Relaxed structures: Fm-3m CaS(100) on P-4m2 InGaP2(001) [zincblende (100)]

2 cells of CaS(100) on 2 of InGaP2(001), with [010] along [110]; the film is strained by −0.9% and −0.9% in the plane and +0.5% along its normal. The learned potential PET-MAD placed the film on the substrate, for up to three pairs of terminations. DFT then relaxed up to 6 Å on each side of the interface, with the rest of the substrate held and the rest of the film rigid, and the same atoms of each slab alone.

The interface (14 Ca, 8 Ga, 8 In, 16 P and 14 S atoms), relaxed in r2SCAN+rVV10:
60
Lattice="3.9847 3.9847 0 -3.9847 3.9847 0 0 0 53.76" pbc="T T F"
P -1.991 3.791 6.738
P 1.992 4.178 6.738
Ga -1.991 5.976 6.652
In -0.001 3.982 8.379
In -0.001 7.968 8.377
P -0.002 1.989 9.937
P 0.003 5.975 9.937
Ga -1.992 1.992 11.234
Ga 1.992 1.992 11.234
P -1.992 3.985 12.541
P 1.992 3.985 12.541
In 0 0 14.089
In 0 3.985 14.089
P 0 1.992 15.637
P 0 5.977 15.637
Ga -1.992 1.992 16.944
Ga 1.992 1.992 16.944
P -1.992 3.985 18.25
P 1.992 3.985 18.25
In 0 0 19.798
In 0 3.985 19.798
P 0 1.992 21.346
P 0 5.977 21.346
Ga -1.992 1.992 22.653
Ga 1.992 1.992 22.653
P 1.994 3.983 23.939
P -1.99 3.983 23.972
In -0.028 0.044 25.507
In 0.033 4.027 25.507
P 0.175 2.011 27.096
P -0.17 5.996 27.095
Ga -1.99 2.289 27.631
S -1.99 3.422 29.856
Ca 0.096 1.517 29.999
Ca -0.092 5.502 29.998
S 1.994 3.603 30.072
S 0.03 1.503 32.842
Ca -1.991 3.466 32.847
Ca 1.994 3.521 32.83
S -0.026 5.488 32.842
Ca 0.001 1.503 35.683
S -1.991 3.495 35.683
S 1.993 3.495 35.683
Ca 0.001 5.487 35.683
S 0.001 1.503 38.541
Ca -1.991 3.495 38.541
Ca 1.993 3.495 38.541
S 0.001 5.487 38.541
Ca 0.001 1.503 41.398
S -1.991 3.495 41.398
S 1.993 3.495 41.398
Ca 0.001 5.487 41.398
S 0.001 1.502 44.228
S 0.001 5.486 44.228
Ca -1.99 3.494 44.263
Ca 1.995 3.494 44.263
Ca 0.004 1.5 47.031
Ca 0.004 5.484 47.031
S -1.988 3.493 47.112
S 1.996 3.493 47.112

The strained slab of Fm-3m CaS(100) alone (14 Ca and 14 S atoms), relaxed in r2SCAN+rVV10:
28
Lattice="3.9847 3.9847 0 -3.9847 3.9847 0 0 0 30.24" pbc="T T F"
S -1.99 3.487 6.547
S 1.994 3.487 6.547
Ca 0.002 1.495 6.641
Ca 0.002 5.479 6.641
S 0.001 1.496 9.427
Ca -1.991 3.488 9.405
Ca 1.994 3.488 9.405
S 0.001 5.48 9.427
Ca 0.001 1.497 12.263
S -1.991 3.489 12.263
S 1.993 3.489 12.263
Ca 0.001 5.481 12.263
S 0.001 1.497 15.121
Ca -1.991 3.489 15.121
Ca 1.993 3.489 15.121
S 0.001 5.481 15.121
Ca 0.001 1.497 17.979
S -1.991 3.489 17.979
S 1.993 3.489 17.979
Ca 0.001 5.481 17.979
S 0.002 1.496 20.808
Ca -1.99 3.488 20.843
Ca 1.995 3.488 20.843
S 0.001 5.48 20.808
Ca 0.004 1.494 23.611
Ca 0.004 5.478 23.611
S -1.988 3.487 23.692
S 1.996 3.487 23.692

The interface (14 Ca, 8 Ga, 8 In, 16 P and 14 S atoms), relaxed in r2SCAN+rVV10:
60
Lattice="3.9847 3.9847 0 -3.9847 3.9847 0 0 0 53.76" pbc="T T F"
In -0.005 0.008 6.725
P -0.003 2.363 7.062
P -0.003 5.621 7.062
Ga 1.988 1.993 8.454
Ga 1.987 5.978 8.453
P -2.006 3.985 9.785
P 2.007 3.985 9.786
In 0 0 11.332
In 0 3.985 11.332
P 0 1.992 12.88
P 0 5.977 12.88
Ga -1.992 1.992 14.187
Ga 1.992 1.992 14.187
P -1.992 3.985 15.493
P 1.992 3.985 15.493
In 0 0 17.042
In 0 3.985 17.042
P 0 1.992 18.59
P 0 5.977 18.59
Ga -1.992 1.992 19.896
Ga 1.992 1.992 19.896
P -1.992 3.985 21.203
P 1.992 3.985 21.203
In 0 0 22.751
In 0 3.985 22.751
P -0.002 2.007 24.299
P -0.002 5.963 24.297
Ga -1.992 5.975 25.619
Ga 1.988 5.976 25.619
P -2.331 3.986 26.966
P 2.328 3.986 26.966
In -0.001 3.963 27.593
S -0.001 2.162 29.898
Ca 2.152 4.011 29.95
S 0 5.856 29.905
Ca -2.153 4.011 29.95
Ca 0 2.066 32.764
S -2.036 4.014 32.774
S 2.036 4.013 32.774
Ca 0 5.962 32.76
S 0 2.023 35.611
Ca -1.992 4.015 35.611
Ca 1.993 4.015 35.611
S 0 6.007 35.611
Ca 0 2.023 38.469
S -1.992 4.015 38.469
S 1.993 4.015 38.469
Ca 0 6.007 38.469
S 0 2.023 41.327
Ca -1.992 4.015 41.327
Ca 1.993 4.015 41.327
S 0 6.007 41.327
Ca 0.002 2.021 44.191
S -1.992 4.014 44.156
S 1.993 4.014 44.156
Ca 0.002 6.006 44.191
S 0.003 2.021 47.04
Ca -1.989 4.012 46.959
Ca 1.996 4.012 46.959
S 0.003 6.005 47.04
